Relaxed structures from a DFT study of CoCl adsorbed on Co(0001)

They can include metastable forms and reference structures, such as a clean host or a free molecule. Learned potentials proposed many of the starting structures, and made any amorphous part.

A slab (ClCo65, net moment 105.9 μB), relaxed in rev-vdW-DF2 with the first 32 atoms held:
66
Lattice="9.913 0 0 -4.9565 8.5849 0 0 0 22.5" pbc="T T F"
Co 0 1.431 6
Co 2.478 1.431 6
Co 4.957 1.431 6
Co 7.435 1.431 6
Co -1.239 3.577 6
Co 1.239 3.577 6
Co 3.717 3.577 6
Co 6.196 3.577 6
Co -2.478 5.723 6
Co 0 5.723 6
Co 2.478 5.723 6
Co 4.957 5.723 6
Co -3.717 7.87 6
Co -1.239 7.87 6
Co 1.239 7.87 6
Co 3.717 7.87 6
Co 1.239 0.715 8.001
Co 3.717 0.715 8.001
Co 6.196 0.715 8.001
Co 8.674 0.715 8.001
Co 0 2.862 8.001
Co 2.478 2.862 8.001
Co 4.957 2.862 8.001
Co 7.435 2.862 8.001
Co -1.239 5.008 8.001
Co 1.239 5.008 8.001
Co 3.717 5.008 8.001
Co 6.196 5.008 8.001
Co -2.478 7.154 8.001
Co 0 7.154 8.001
Co 2.478 7.154 8.001
Co 4.957 7.154 8.001
Co -0.002 1.423 10.041
Co 4.97 1.424 10.04
Co 7.452 1.429 10.05
Co 2.492 1.451 10.041
Co -1.256 3.581 9.995
Co 1.27 3.566 10.043
Co 6.193 3.57 10.044
Co -2.474 5.717 10.037
Co 0.007 5.715 10.034
Co 2.486 5.726 10.04
Co 4.956 5.712 10.043
Co -3.717 7.84 9.993
Co -1.235 7.866 10.033
Co 1.251 7.868 10.039
Co 3.706 3.561 10.076
Co 3.731 7.875 10.05
Co 1.297 0.624 11.92
Co -0.044 2.95 11.924
Co 3.746 0.7 11.97
Co 6.221 0.713 11.983
Co 4.967 2.851 11.985
Co 7.44 2.86 11.99
Co -1.242 5.022 11.971
Co 1.245 5.032 11.972
Co 3.718 5.011 11.984
Co 6.198 5.004 11.978
Co -2.463 7.136 11.968
Co 0.011 7.155 11.975
Co 2.494 7.169 11.981
Co 4.961 7.151 11.99
Co 8.695 0.723 12.072
Co 2.466 2.849 12.174
Co 0.462 1.691 13.657
Cl 2.227 2.692 14.543

A slab (ClCo65, net moment 106 μB), relaxed in rev-vdW-DF2 with the first 32 atoms held:
66
Lattice="9.913 0 0 -4.9565 8.5849 0 0 0 22.5" pbc="T T F"
Co 0 1.431 6
Co 2.478 1.431 6
Co 4.957 1.431 6
Co 7.435 1.431 6
Co -1.239 3.577 6
Co 1.239 3.577 6
Co 3.717 3.577 6
Co 6.196 3.577 6
Co -2.478 5.723 6
Co 0 5.723 6
Co 2.478 5.723 6
Co 4.957 5.723 6
Co -3.717 7.87 6
Co -1.239 7.87 6
Co 1.239 7.87 6
Co 3.717 7.87 6
Co 1.239 0.715 8.001
Co 3.717 0.715 8.001
Co 6.196 0.715 8.001
Co 8.674 0.715 8.001
Co 0 2.862 8.001
Co 2.478 2.862 8.001
Co 4.957 2.862 8.001
Co 7.435 2.862 8.001
Co -1.239 5.008 8.001
Co 1.239 5.008 8.001
Co 3.717 5.008 8.001
Co 6.196 5.008 8.001
Co -2.478 7.154 8.001
Co 0 7.154 8.001
Co 2.478 7.154 8.001
Co 4.957 7.154 8.001
Co 2.469 1.424 10.032
Co 4.982 1.432 9.997
Co 7.45 1.422 10.04
Co -1.224 3.568 10.04
Co 1.245 3.579 10.039
Co 3.724 3.572 10.035
Co 6.204 3.572 10.036
Co -2.466 5.701 9.997
Co 2.484 5.72 10.038
Co 4.964 5.72 10.035
Co -3.716 7.88 10.032
Co 3.718 7.864 10.039
Co 0.016 1.422 10.055
Co 0.004 5.741 10.069
Co -1.22 7.858 10.058
Co 1.226 7.857 10.069
Co 3.746 0.815 11.938
Co -2.55 7.079 11.938
Co 6.213 0.735 11.971
Co 8.695 0.711 11.986
Co 0.015 2.845 11.986
Co 2.473 2.865 11.987
Co 4.966 2.878 11.972
Co 7.444 2.856 11.977
Co -1.247 4.983 11.971
Co 1.245 4.997 11.974
Co 3.722 5.005 11.978
Co 6.186 4.992 11.972
Co 2.491 7.155 11.974
Co 4.951 7.157 11.987
Co 1.277 0.693 12.081
Co 0.003 7.153 12.151
Co -1.81 8.199 13.682
Cl -0.054 7.187 14.53

A slab (ClCo65, net moment 106 μB), relaxed in rev-vdW-DF2 with the first 32 atoms held:
66
Lattice="9.913 0 0 -4.9565 8.5849 0 0 0 22.5" pbc="T T F"
Co 0 1.431 6
Co 2.478 1.431 6
Co 4.957 1.431 6
Co 7.435 1.431 6
Co -1.239 3.577 6
Co 1.239 3.577 6
Co 3.717 3.577 6
Co 6.196 3.577 6
Co -2.478 5.723 6
Co 0 5.723 6
Co 2.478 5.723 6
Co 4.957 5.723 6
Co -3.717 7.87 6
Co -1.239 7.87 6
Co 1.239 7.87 6
Co 3.717 7.87 6
Co 1.239 0.715 8.001
Co 3.717 0.715 8.001
Co 6.196 0.715 8.001
Co 8.674 0.715 8.001
Co 0 2.862 8.001
Co 2.478 2.862 8.001
Co 4.957 2.862 8.001
Co 7.435 2.862 8.001
Co -1.239 5.008 8.001
Co 1.239 5.008 8.001
Co 3.717 5.008 8.001
Co 6.196 5.008 8.001
Co -2.478 7.154 8.001
Co 0 7.154 8.001
Co 2.478 7.154 8.001
Co 4.957 7.154 8.001
Co 0.013 1.422 10.04
Co 2.485 1.425 10.037
Co 4.958 1.423 10.039
Co -1.241 3.561 10.032
Co 1.246 3.574 10.032
Co 3.725 3.574 10.032
Co 6.212 3.562 10.031
Co 0.021 5.733 9.998
Co 2.485 5.723 10.036
Co 4.95 5.734 9.998
Co 1.247 7.877 10.039
Co 3.726 7.878 10.041
Co 7.443 1.438 10.055
Co -2.471 5.732 10.054
Co -1.249 7.85 10.069
Co -3.693 7.851 10.071
Co -1.137 4.979 11.942
Co 6.104 4.977 11.942
Co 1.237 0.719 11.974
Co 3.728 0.717 11.972
Co 6.207 0.731 11.985
Co 8.673 0.73 11.988
Co 4.959 2.85 11.983
Co 0.006 2.851 11.983
Co 2.483 2.859 11.974
Co 1.263 5 11.972
Co 3.703 4.999 11.97
Co 0.032 7.152 11.972
Co 2.483 7.158 11.976
Co 4.934 7.152 11.974
Co 7.438 2.897 12.072
Co -2.474 7.154 12.153
Co -2.473 5.078 13.689
Cl -2.502 7.102 14.538

A slab (ClCo65, net moment 106.1 μB), relaxed in rev-vdW-DF2 with the first 32 atoms held:
66
Lattice="9.913 0 0 -4.9565 8.5849 0 0 0 22.5" pbc="T T F"
Co 0 1.431 6
Co 2.478 1.431 6
Co 4.957 1.431 6
Co 7.435 1.431 6
Co -1.239 3.577 6
Co 1.239 3.577 6
Co 3.717 3.577 6
Co 6.196 3.577 6
Co -2.478 5.723 6
Co 0 5.723 6
Co 2.478 5.723 6
Co 4.957 5.723 6
Co -3.717 7.87 6
Co -1.239 7.87 6
Co 1.239 7.87 6
Co 3.717 7.87 6
Co 1.239 0.715 8.001
Co 3.717 0.715 8.001
Co 6.196 0.715 8.001
Co 8.674 0.715 8.001
Co 0 2.862 8.001
Co 2.478 2.862 8.001
Co 4.957 2.862 8.001
Co 7.435 2.862 8.001
Co -1.239 5.008 8.001
Co 1.239 5.008 8.001
Co 3.717 5.008 8.001
Co 6.196 5.008 8.001
Co -2.478 7.154 8.001
Co 0 7.154 8.001
Co 2.478 7.154 8.001
Co 4.957 7.154 8.001
Co 0.007 1.427 10.037
Co 2.481 1.432 10.029
Co 7.448 1.444 10.031
Co 1.244 3.578 10.04
Co 3.72 3.569 10.034
Co -2.482 5.718 10.05
Co 0.003 5.724 10.045
Co 2.485 5.718 10.035
Co 4.97 5.714 10.044
Co -3.711 7.869 10.035
Co -1.228 7.864 10.036
Co 1.236 7.853 10.017
Co 3.72 7.865 10.027
Co 4.956 1.431 10.052
Co -1.238 3.573 10.053
Co 6.213 3.57 10.054
Co 1.236 0.711 11.979
Co 3.664 0.688 12.017
Co 6.262 0.654 11.953
Co 8.696 0.703 11.971
Co 0.009 2.857 11.977
Co 2.469 2.857 11.985
Co 4.926 2.908 12.005
Co -1.217 5.027 11.976
Co 1.239 5.013 11.981
Co 3.695 5.024 11.965
Co 6.193 5.023 12.018
Co 2.489 7.148 11.974
Co -2.478 7.156 11.975
Co 0 7.175 12.022
Co 4.957 7.156 11.971
Co 7.468 2.848 12.053
Co 5.05 1.314 13.689
Cl 6.214 3.375 14.078

A slab (ClCo65, net moment 106 μB), relaxed in rev-vdW-DF2 with the first 32 atoms held:
66
Lattice="9.913 0 0 -4.9565 8.5849 0 0 0 22.5" pbc="T T F"
Co 0 1.431 6
Co 2.478 1.431 6
Co 4.957 1.431 6
Co 7.435 1.431 6
Co -1.239 3.577 6
Co 1.239 3.577 6
Co 3.717 3.577 6
Co 6.196 3.577 6
Co -2.478 5.723 6
Co 0 5.723 6
Co 2.478 5.723 6
Co 4.957 5.723 6
Co -3.717 7.87 6
Co -1.239 7.87 6
Co 1.239 7.87 6
Co 3.717 7.87 6
Co 1.239 0.715 8.001
Co 3.717 0.715 8.001
Co 6.196 0.715 8.001
Co 8.674 0.715 8.001
Co 0 2.862 8.001
Co 2.478 2.862 8.001
Co 4.957 2.862 8.001
Co 7.435 2.862 8.001
Co -1.239 5.008 8.001
Co 1.239 5.008 8.001
Co 3.717 5.008 8.001
Co 6.196 5.008 8.001
Co -2.478 7.154 8.001
Co 0 7.154 8.001
Co 2.478 7.154 8.001
Co 4.957 7.154 8.001
Co 0.014 1.42 10.029
Co 2.481 1.419 10.029
Co 4.963 1.427 10.036
Co 7.446 1.427 10.037
Co -1.233 3.58 10.029
Co 3.728 3.58 10.029
Co 6.204 3.572 10.039
Co -2.471 5.719 10.049
Co 0 5.716 10.029
Co 2.494 5.716 10.029
Co 4.966 5.719 10.049
Co -3.709 7.864 10.049
Co -1.23 7.865 10.039
Co 1.248 7.862 10.037
Co 3.725 7.865 10.039
Co 1.247 3.572 10.064
Co 1.245 0.723 12
Co 3.729 0.708 11.976
Co 6.202 0.712 11.972
Co 8.674 0.708 11.976
Co -0.04 2.831 12
Co 2.529 2.832 12
Co 4.968 2.855 11.976
Co 7.434 2.856 11.976
Co -1.224 4.999 12
Co 3.713 4.999 12
Co 6.202 5.001 11.983
Co 1.245 5.056 12.002
Co -2.47 7.152 11.983
Co 0.005 7.157 11.977
Co 2.485 7.157 11.976
Co 4.96 7.152 11.983
Co 1.244 3.569 13.722
Cl 1.246 3.535 15.808
